Relaxed structures from a DFT study of these cases:
- an O vacancy with added F near the interface of amorphous Al2O3 on amorphous SiO2
- an O vacancy near the interface of amorphous Al2O3 on amorphous SiO2

They can include metastable forms and reference structures, such as a clean host or a free molecule. Learned potentials proposed many of the starting structures, and made any amorphous part.

A periodic cell (Al52FO148Si35, net moment 1 μB), relaxed in HSE06:
236
Lattice="11 0 0 0 11 0 0 0 24.3453" pbc="T T T"
Al 2.401 8.487 0.05
Al 5.345 1.044 0.132
Al 2.524 2.98 0.131
O 2.886 6.39 0.203
Si 7.113 7.455 0.26
O 1.078 2.019 0.374
Si 8.893 5.195 0.385
O 4.207 8.751 0.356
O 4.08 2.217 0.515
Al 6.01 4.864 0.583
O 2.418 10.347 0.597
Al 0.919 0.274 0.761
Al 10.526 2.882 0.771
O 9.395 1.631 0.937
O 7.66 4.385 1.14
O 6.069 6.579 1.198
Al 9.841 7.774 1.185
O 8.089 8.332 1.258
O 9.513 6.064 1.64
Al 3.861 10.044 1.638
O 5.137 0.261 1.748
O 2.687 3.824 1.733
O 1.933 8.075 1.714
Al 2.409 6.382 1.935
O 5.457 4.149 2.079
Al 4.182 2.995 2.183
Al 8.511 1.271 2.339
O 10.943 3.675 2.305
O 10.559 8.505 2.524
O 0.649 10.929 2.502
O 7.497 10.867 2.677
Al 7.384 9.138 2.818
Al 5.45 6.815 2.938
O 5.77 8.516 2.919
Al 1.27 9.268 2.875
Al 7.128 4.139 2.968
Al 10.339 5.236 2.985
O 1.192 5.635 2.975
O 7.134 2.306 3.063
Al 1.538 3.76 3.112
O 3.709 6.465 3.188
O 3.103 9.96 3.206
Al 5.966 0.909 3.268
O 9.681 1.576 3.583
O 4.443 2.075 3.651
O 8.794 4.293 3.737
O 1.693 2.088 3.785
Al 0.304 1.039 3.883
O 6.417 5.641 3.945
O 8.213 8.346 4.151
O 10.017 6.369 4.284
Al 10.161 8.149 4.267
O 2.691 4.128 4.428
O 0.97 8.648 4.512
O 9.729 9.893 4.571
Al 3.898 10.402 4.715
O 5.616 10.938 4.721
Al 3 5.798 4.757
Al 9.025 2.588 4.91
Al 3.127 2.411 4.975
O 10.657 3.037 5.444
Al 9.008 5.297 5.35
O 0.19 0.314 5.531
O 2.959 0.623 5.593
O 3.485 8.915 5.619
O 8.282 1.128 5.689
O 4.369 5.621 5.783
Al 6.149 5.908 5.801
Al 7.586 8.23 5.809
O 8.158 3.76 6.002
Al 1.819 8.386 5.975
O 7.937 6.491 6.117
O 1.974 6.633 6.089
O 5.901 7.696 6.082
Al 9.419 10.839 6.057
Al 6.653 0.249 6.315
F 10.185 7.974 6.294
O 7.955 9.809 6.488
Al 1.568 0.232 6.591
O 3.439 3.031 6.689
O 10.231 5.374 6.675
Al 10.863 3.791 6.949
Al 4.66 8.635 6.86
O 6.18 1.742 7.058
O 6.044 4.68 7.148
Al 7.017 3.201 7.208
O 5.578 10.062 7.188
Al 4.287 4.552 7.276
O 1.611 9.581 7.367
O 1.397 4.187 7.687
Al 1.771 5.894 7.75
Al 9.817 6.779 7.667
O 1.327 1.471 7.799
O 9.849 0.012 7.862
Al 2.507 2.857 8.296
O 9.991 2.982 8.307
O 3.439 5.838 8.315
O 8.86 8.141 8.45
O 0.454 6.873 8.465
O 3.968 8.781 8.497
Al 10.715 1.388 8.58
O 8.764 5.719 8.797
Al 5.682 9.65 8.931
Al 8.857 9.864 8.86
O 7.349 3.369 9.002
O 4.175 3.619 9.008
Al 2.411 9.408 9.02
O 7.264 10.46 9.229
Al 8.96 4.041 9.354
Al 7.827 7.103 9.418
O 6.256 7.95 9.579
O 5.008 0.081 9.741
Al 5.788 3.656 9.826
O 1.867 2.713 9.988
O 2.417 10.841 10.028
Al 3.662 5.326 10.133
Al 0.685 6.848 10.241
O 10.897 0.979 10.269
O 1.74 5.421 10.258
O 1.876 8.206 10.285
O 5.553 5.284 10.396
Al 6.633 0.644 10.482
O 9.542 9.857 10.482
Al 1.643 1.218 10.915
O 8.285 1.154 10.916
O 9.828 4.088 10.868
Si 9.624 0.302 11.144
O 5.894 2.388 11.082
O 7.775 6.721 11.121
O 3.99 6.891 11.076
Al 5.851 6.968 11.164
O 10.317 7.206 11.184
Al 4.033 10.781 11.157
Al 1.495 3.929 11.336
Si 2.902 7.965 11.609
O 3.303 4.121 11.718
O 3.629 9.303 11.942
O 5.805 10.903 11.939
O 3.127 0.974 12.109
Si 9.052 7.011 12.137
O 7.598 3.942 12.15
O 0.935 2.275 12.265
Si 9.182 4.212 12.356
Si 6.432 2.952 12.566
O 10.146 0.467 12.67
O 0.881 4.863 12.695
O 1.958 7.304 12.718
O 6.024 7.772 12.732
O 9.251 5.674 13.02
O 8.595 8.198 13.129
Si 10.719 1.866 13.295
O 5.332 3.877 13.311
Si 3.723 4.023 13.3
O 9.673 3.067 13.35
Si 6.114 0.235 13.491
O 6.854 1.689 13.486
Si 1.635 5.947 13.582
Si 3.278 1.103 13.746
Si 7.088 8.397 13.756
O 3.167 2.685 14.048
O 3.082 5.308 14.058
O 6.941 10.007 14.078
O 4.687 0.473 14.212
O 2.158 0.222 14.481
O 0.051 1.603 14.841
O 0.69 6.438 14.774
O 7.009 7.721 15.222
Si 1.058 0.612 15.603
Si 10.991 6.537 16.205
O 0.33 10.322 16.184
O 9.819 5.439 16.434
O 10.332 7.995 16.456
O 1.787 1.385 16.788
Si 6.865 7.852 16.817
O 5.396 7.328 17.24
O 1.155 6.318 17.286
Si 10.7 9.329 17.284
O 7.116 9.426 17.259
O 7.791 6.728 17.519
O 8.155 1.202 17.582
O 1.731 3.794 17.677
Si 8.839 5.529 17.731
O 8.188 4.027 17.923
O 3.208 8.364 17.936
O 9.456 10.008 18.032
Si 7.968 10.601 18.044
Si 1.869 2.263 18.112
Si 1.873 5.282 18.266
O 3.427 5.735 18.299
Si 4.226 7.155 18.302
O 0.704 8.971 18.482
Si 8.014 2.536 18.566
O 3.307 2.021 18.815
O 9.736 6.077 18.971
Si 2.204 9.021 19.009
O 0.755 1.762 19.198
O 6.536 2.299 19.218
O 2.604 10.545 19.25
O 7.27 10.77 19.507
O 1.11 5.273 19.703
O 9.067 2.463 19.818
O 4.743 7.311 19.847
Si 3.33 0.817 19.898
Si 6.342 0.957 20.128
O 4.831 0.432 20.202
Si 10.663 5.77 20.263
O 2.362 8.155 20.366
Si 0.809 1.436 20.8
O 9.728 4.731 21.062
Si 3.696 7.564 21.064
O 2.398 1.276 21.166
Si 9.577 3.162 21.202
O 10.999 0.139 21.288
O 10.978 6.884 21.354
O 6.66 1.311 21.639
O 0.069 2.639 21.574
O 3.405 6.243 21.926
O 4.325 8.674 22.051
O 9.935 9.018 22.144
O 8.546 2.865 22.403
Si 10.141 10.555 22.549
Si 0.01 7.892 22.6
O 8.707 0.26 22.735
Si 7.729 1.532 22.814
O 1.511 8.373 22.947
O 2.502 4.125 23.231
Si 3.438 5.42 23.309
Si 5.062 9.201 23.351
O 5.118 10.769 23.371
O 6.475 8.42 23.524
O 4.964 4.954 23.613
O 7.961 6.26 23.878
O 10.457 7.336 24.015
O 10.888 10.564 23.962
O 6.868 1.765 24.16
O 10.003 4.249 24.155

A periodic cell (Al52FO148Si35, charge -1), relaxed in HSE06:
236
Lattice="11 0 0 0 11 0 0 0 24.3453" pbc="T T T"
Al 2.245 8.937 0.008
Al 5.368 1.106 0.106
Al 2.542 3.039 0.075
O 4.018 8.854 0.093
O 1.044 2.13 0.292
Si 7.066 7.494 0.254
O 4.102 2.275 0.378
Si 8.874 5.284 0.424
O 3.076 6.228 0.388
Al 6.005 4.918 0.679
O 2.461 10.59 0.698
Al 10.534 2.993 0.78
Al 0.909 0.442 0.851
O 9.433 1.709 0.947
O 7.678 4.451 1.195
Al 9.808 7.907 1.174
O 8.041 8.464 1.182
O 6.141 6.628 1.317
O 9.508 6.19 1.648
O 1.941 8.244 1.634
O 2.699 3.696 1.739
Al 4.055 9.972 1.699
O 5.115 0.462 1.765
Al 2.522 6.598 1.98
Al 4.204 2.899 2.127
O 5.47 4.07 2.085
Al 8.486 1.356 2.317
O 10.975 3.757 2.321
O 5.396 8.87 2.263
O 10.54 8.667 2.503
O 0.65 0.076 2.573
Al 7.085 9.295 2.579
O 7.468 10.959 2.655
Al 10.376 5.327 2.943
O 1.257 5.742 2.901
Al 1.374 9.449 2.865
Al 7.107 4.199 3.036
Al 1.601 3.864 3.093
Al 5.62 7.118 3.08
O 7.165 2.368 3.175
O 3.117 10.048 3.218
Al 5.936 0.999 3.337
O 3.809 6.696 3.29
O 9.645 1.575 3.572
O 4.43 2.116 3.699
O 8.835 4.382 3.718
O 1.656 2.214 3.873
O 7.018 8.117 3.865
Al 0.272 1.172 4
O 6.371 5.601 4.005
Al 10.373 8.152 4.196
O 10.042 6.45 4.257
O 2.731 4.231 4.424
O 1.048 8.693 4.446
O 5.569 10.926 4.721
Al 3.112 5.881 4.78
Al 3.832 10.422 4.78
Al 8.939 2.474 4.941
O 9.161 9.141 4.913
Al 3.112 2.476 4.984
Al 8.988 5.323 5.288
O 0.089 0.094 5.447
O 10.601 2.756 5.541
O 2.865 0.655 5.596
O 8.211 0.957 5.589
Al 7.595 8.328 5.591
O 3.393 8.908 5.65
Al 6.182 5.96 5.848
O 4.412 5.63 5.86
O 8.147 3.728 5.971
O 8.002 6.582 6.025
Al 1.66 8.345 6.038
Al 9.322 10.621 5.973
O 2.018 6.608 6.094
O 5.917 7.71 6.213
Al 6.583 0.224 6.359
F 10.79 7.912 6.467
Al 1.464 0.191 6.56
O 10.24 5.311 6.583
O 3.451 3.045 6.7
O 7.79 9.794 6.705
Al 10.83 3.715 6.93
Al 4.598 8.62 6.864
O 6.206 1.764 7.057
Al 7.028 3.223 7.23
O 6.097 4.717 7.206
O 5.388 10.135 7.191
Al 4.33 4.542 7.311
O 1.593 9.593 7.413
Al 9.893 6.724 7.64
O 1.365 4.129 7.67
Al 1.792 5.824 7.71
O 1.273 1.447 7.767
O 9.805 10.971 7.772
Al 2.49 2.82 8.28
O 9.953 2.95 8.306
O 3.426 5.777 8.351
O 8.93 8.082 8.384
Al 10.65 1.331 8.516
O 0.478 6.704 8.52
O 3.947 8.719 8.536
O 8.784 5.672 8.745
Al 8.74 9.827 8.691
Al 5.617 9.634 8.912
O 7.349 3.341 9.029
O 4.195 3.576 9.024
Al 2.388 9.369 9.03
O 7.188 10.44 9.22
Al 8.958 4.016 9.357
Al 7.859 7.082 9.355
O 6.281 7.918 9.558
O 4.954 0.055 9.766
Al 5.792 3.612 9.852
O 1.889 2.661 9.989
O 2.383 10.777 10.067
O 10.86 0.94 10.211
Al 3.673 5.277 10.153
O 1.781 5.348 10.338
Al 0.717 6.759 10.269
O 1.877 8.145 10.298
O 9.464 9.823 10.345
O 5.562 5.238 10.421
Al 6.594 0.599 10.485
O 8.247 1.118 10.899
Al 1.603 1.163 10.885
O 9.809 4.064 10.874
Si 9.579 0.236 11.056
O 5.877 2.346 11.111
O 7.816 6.686 11.072
O 4.013 6.856 11.075
Al 5.881 6.935 11.128
O 10.362 7.158 11.213
Al 3.997 10.732 11.181
Al 1.534 3.855 11.371
Si 2.911 7.911 11.612
O 3.333 4.042 11.765
O 5.788 10.85 11.949
O 3.613 9.255 11.98
O 3.111 0.932 12.131
Si 9.068 6.963 12.118
O 0.909 2.203 12.243
O 7.578 3.906 12.173
Si 9.164 4.166 12.357
O 10.117 0.386 12.591
Si 6.428 2.897 12.589
O 0.902 4.771 12.746
O 1.982 7.225 12.722
O 6.054 7.716 12.714
O 9.244 5.629 13.02
O 8.614 8.154 13.112
Si 10.676 1.776 13.242
O 9.652 2.996 13.328
Si 3.732 3.959 13.345
O 5.34 3.801 13.379
Si 6.113 0.181 13.493
O 6.866 1.629 13.496
Si 1.653 5.883 13.598
Si 7.109 8.35 13.738
Si 3.277 1.049 13.76
O 3.155 2.626 14.089
O 3.097 5.251 14.099
O 6.948 9.955 14.074
O 4.692 0.426 14.227
O 2.169 0.163 14.51
O 0.004 1.494 14.786
O 0.706 6.41 14.778
O 7.037 7.683 15.212
Si 1.039 0.571 15.588
Si 0.01 6.512 16.206
O 0.336 10.285 16.204
O 9.834 5.418 16.431
O 10.35 7.966 16.477
O 1.723 1.404 16.759
Si 6.881 7.83 16.804
O 5.409 7.306 17.215
O 7.139 9.406 17.248
O 1.171 6.294 17.29
Si 10.717 9.297 17.307
O 7.802 6.709 17.519
O 8.201 1.182 17.594
O 1.711 3.773 17.73
Si 8.862 5.521 17.731
O 8.224 4.015 17.926
O 3.23 8.336 17.926
Si 7.988 10.578 18.047
Si 1.861 2.229 18.108
O 9.47 9.968 18.058
Si 1.883 5.27 18.285
O 3.443 5.699 18.274
Si 4.245 7.119 18.286
O 0.735 8.963 18.501
Si 8.064 2.524 18.572
O 3.319 1.965 18.76
O 9.763 6.091 18.958
Si 2.24 8.987 19.018
O 0.78 1.695 19.209
O 6.589 2.296 19.225
O 2.671 10.498 19.294
O 7.281 10.751 19.501
O 1.129 5.307 19.726
O 9.122 2.468 19.819
O 4.777 7.248 19.821
Si 3.37 0.808 19.893
Si 6.397 0.961 20.145
O 4.875 0.486 20.232
Si 10.674 5.802 20.268
O 2.393 8.083 20.345
Si 0.864 1.471 20.827
O 9.724 4.764 21.049
Si 3.771 7.601 21.055
O 2.455 1.304 21.158
Si 9.63 3.19 21.196
O 0.058 0.217 21.412
O 10.955 6.93 21.354
O 0.152 2.732 21.525
O 6.781 1.303 21.638
O 4.421 8.867 21.813
O 3.532 6.395 22.067
O 9.951 9.089 22.154
O 8.641 2.864 22.415
Si 0.007 7.942 22.597
Si 10.199 10.593 22.647
O 8.773 0.286 22.871
Si 7.794 1.56 22.857
O 1.507 8.457 22.901
O 2.608 4.187 23.174
Si 5.03 9.255 23.232
Si 3.567 5.46 23.392
O 5.257 10.806 23.361
O 6.365 8.36 23.482
O 5.113 4.992 23.599
O 7.962 6.329 23.889
O 10.466 7.432 24.026
O 10.979 10.538 24.057
O 6.913 1.821 24.175
O 9.992 4.356 24.179

A periodic cell (Al52O148Si35), relaxed in r2SCAN:
235
Lattice="11 0 0 0 11 0 0 0 24.3453" pbc="T T T"
Al 2.039 9.237 0.041
Al 5.649 1.119 0.113
O 7.377 1.553 0.125
O 1.19 2.149 0.074
O 4.411 2.325 0.127
Si 6.987 7.41 0.228
O 3.863 8.978 0.181
Si 8.845 5.246 0.428
O 3.187 6.225 0.488
Al 10.754 3.042 0.635
Al 5.935 4.874 0.769
Al 0.779 0.598 0.921
O 9.946 1.494 0.897
O 2.484 10.805 0.89
Al 9.726 7.899 1.145
O 7.965 8.452 1.059
O 7.656 4.398 1.198
O 6.145 6.588 1.401
O 9.53 6.16 1.626
O 2.829 3.344 1.712
O 1.787 8.382 1.665
Al 4.108 10.118 1.685
O 5.14 0.735 1.839
Al 8.595 1.321 2.05
Al 2.539 6.78 1.967
Al 4.358 2.587 2.102
O 0.116 3.771 2.216
O 5.487 3.946 2.154
O 5.479 8.979 2.241
O 10.176 8.768 2.524
Al 7.198 9.311 2.522
O 7.534 10.994 2.564
O 0.65 0.154 2.665
Al 10.466 5.306 2.897
O 1.383 5.747 2.874
Al 1.559 9.667 2.912
Al 1.763 3.838 3.011
Al 7.116 4.204 3.058
Al 5.654 7.214 3.099
O 7.279 2.391 3.284
O 3.834 6.849 3.294
O 3.26 10.129 3.266
Al 6.09 1.02 3.442
O 9.622 1.62 3.417
O 8.88 4.413 3.631
O 4.524 2.057 3.829
O 7.165 8.185 3.881
O 1.661 2.277 3.98
O 6.397 5.647 4.036
Al 0.201 1.32 4.074
Al 10.413 8.137 4.104
O 2.91 4.248 4.321
O 10.163 6.415 4.252
O 1.083 8.731 4.379
Al 3.092 5.918 4.691
O 5.709 10.858 4.721
Al 8.776 2.424 4.767
Al 3.973 10.48 4.837
Al 3.174 2.497 4.99
Al 9.009 5.279 5.208
O 9.465 8.876 5.34
O 0.077 0.122 5.439
O 10.475 2.7 5.438
O 8.245 0.87 5.521
O 2.918 0.632 5.647
O 3.555 8.875 5.568
Al 7.699 8.287 5.66
Al 6.139 5.931 5.842
O 8.037 3.714 5.85
O 4.334 5.798 5.888
Al 1.894 8.405 5.884
O 1.879 6.651 5.987
Al 9.382 10.583 6.033
O 8.13 6.541 6.12
O 6.031 7.672 6.243
Al 6.623 0.171 6.347
Al 1.459 0.197 6.523
O 10.174 5.214 6.568
O 3.395 3.1 6.685
O 7.796 9.787 6.697
O 6.174 1.729 6.943
Al 10.747 3.598 6.875
Al 4.668 8.544 6.865
Al 6.95 3.205 7.16
O 5.997 4.696 7.165
O 5.385 10.101 7.163
Al 4.211 4.623 7.293
O 1.558 9.53 7.281
O 1.261 4.117 7.598
Al 1.593 5.844 7.604
Al 9.526 6.515 7.617
O 1.204 1.451 7.721
O 9.803 10.895 7.813
Al 2.407 2.847 8.254
O 9.85 2.88 8.273
O 3.233 5.821 8.298
O 0.231 6.773 8.332
O 8.776 8.007 8.386
Al 10.609 1.287 8.533
O 3.889 8.715 8.481
Al 8.675 9.776 8.713
O 8.566 5.568 8.8
Al 5.549 9.662 8.905
O 7.221 3.272 8.981
O 4.065 3.631 8.998
Al 2.322 9.362 8.957
O 7.131 10.459 9.19
Al 8.84 3.895 9.38
Al 7.696 7.051 9.411
O 6.156 7.953 9.594
O 4.881 0.106 9.701
Al 5.674 3.64 9.81
O 1.743 2.681 9.937
O 2.303 10.799 9.965
Al 3.507 5.294 10.114
Al 0.52 6.807 10.116
O 10.793 0.901 10.225
O 1.568 5.385 10.24
O 1.734 8.15 10.196
Al 6.527 0.642 10.441
O 5.442 5.275 10.369
O 9.361 9.8 10.381
O 8.188 1.147 10.871
Al 1.53 1.178 10.86
O 9.776 4.014 10.858
Si 9.496 0.228 11.079
O 5.775 2.366 11.06
O 7.654 6.672 11.115
O 3.854 6.854 11.059
O 10.187 7.152 11.118
Al 3.922 10.752 11.111
Al 5.725 6.952 11.17
Al 1.331 3.895 11.304
Si 2.744 7.928 11.551
O 3.169 4.093 11.669
O 3.488 9.268 11.873
O 5.711 10.859 11.892
O 3.029 0.959 12.047
O 7.516 3.908 12.089
Si 8.945 6.969 12.109
O 0.811 2.22 12.222
Si 9.101 4.163 12.343
Si 6.334 2.935 12.53
O 10.021 0.396 12.617
O 0.765 4.806 12.712
O 1.805 7.283 12.677
O 5.924 7.729 12.764
O 9.163 5.631 12.998
O 8.508 8.161 13.107
Si 3.615 4.011 13.246
Si 10.601 1.791 13.257
O 9.556 3 13.337
O 5.232 3.872 13.259
Si 6.024 0.208 13.443
O 6.763 1.668 13.444
Si 1.524 5.924 13.557
Si 3.186 1.088 13.684
Si 7.011 8.374 13.763
O 3.065 2.668 13.999
O 2.993 5.305 14.005
O 6.856 9.991 14.051
O 4.593 0.457 14.156
O 2.072 0.19 14.411
O 10.963 1.55 14.806
O 0.622 6.418 14.787
O 6.996 7.752 15.263
Si 1.011 0.594 15.565
O 0.301 10.307 16.176
Si 0.014 6.507 16.261
O 9.844 5.412 16.53
O 10.376 7.966 16.566
O 1.794 1.367 16.726
Si 6.869 7.861 16.867
O 1.225 6.259 17.289
O 5.404 7.331 17.292
Si 10.722 9.344 17.328
O 7.112 9.432 17.355
O 7.805 6.728 17.554
O 8.112 1.213 17.684
O 1.94 3.747 17.688
Si 8.868 5.551 17.826
O 3.207 8.376 17.965
Si 2.036 2.196 18.066
O 8.253 4.036 18.094
O 9.473 10.024 18.066
Si 7.982 10.599 18.134
Si 1.94 5.239 18.295
O 3.468 5.757 18.413
Si 4.244 7.19 18.374
O 0.752 9.108 18.535
O 3.499 1.859 18.695
Si 8.114 2.526 18.705
O 9.768 6.171 19.041
Si 2.242 9.03 19.079
O 0.96 1.726 19.205
O 2.786 10.483 19.467
O 6.729 2.327 19.552
O 1.088 5.16 19.682
O 7.39 10.746 19.653
Si 3.527 0.819 19.943
O 9.279 2.344 19.851
O 4.765 7.42 19.904
Si 10.682 5.706 20.299
O 5.001 0.514 20.42
Si 6.538 0.933 20.376
O 2.318 8.073 20.385
Si 1.06 1.574 20.827
O 9.647 4.681 21.018
Si 3.72 7.701 21.131
O 2.643 1.448 21.176
Si 9.758 3.113 21.208
O 0.279 0.311 21.448
O 0.329 2.837 21.495
O 0.084 6.681 21.489
O 6.929 1.131 21.927
O 4.267 9.029 21.898
O 10.318 9.035 21.96
O 3.606 6.461 22.123
O 8.904 2.636 22.491
Si 0.169 7.812 22.611
Si 10.519 10.48 22.596
O 9.064 0.052 22.986
Si 8.112 1.339 23.001
O 1.66 8.262 23.011
O 2.665 4.25 23.209
Si 4.94 9.212 23.333
Si 3.625 5.518 23.438
O 6.131 8.114 23.456
O 5.175 5.035 23.626
O 5.506 10.659 23.625
O 7.944 6.284 23.89
O 10.428 7.495 24.006
O 0.377 10.362 24.01
O 9.953 4.326 24.143
Al 2.761 2.95 24.301
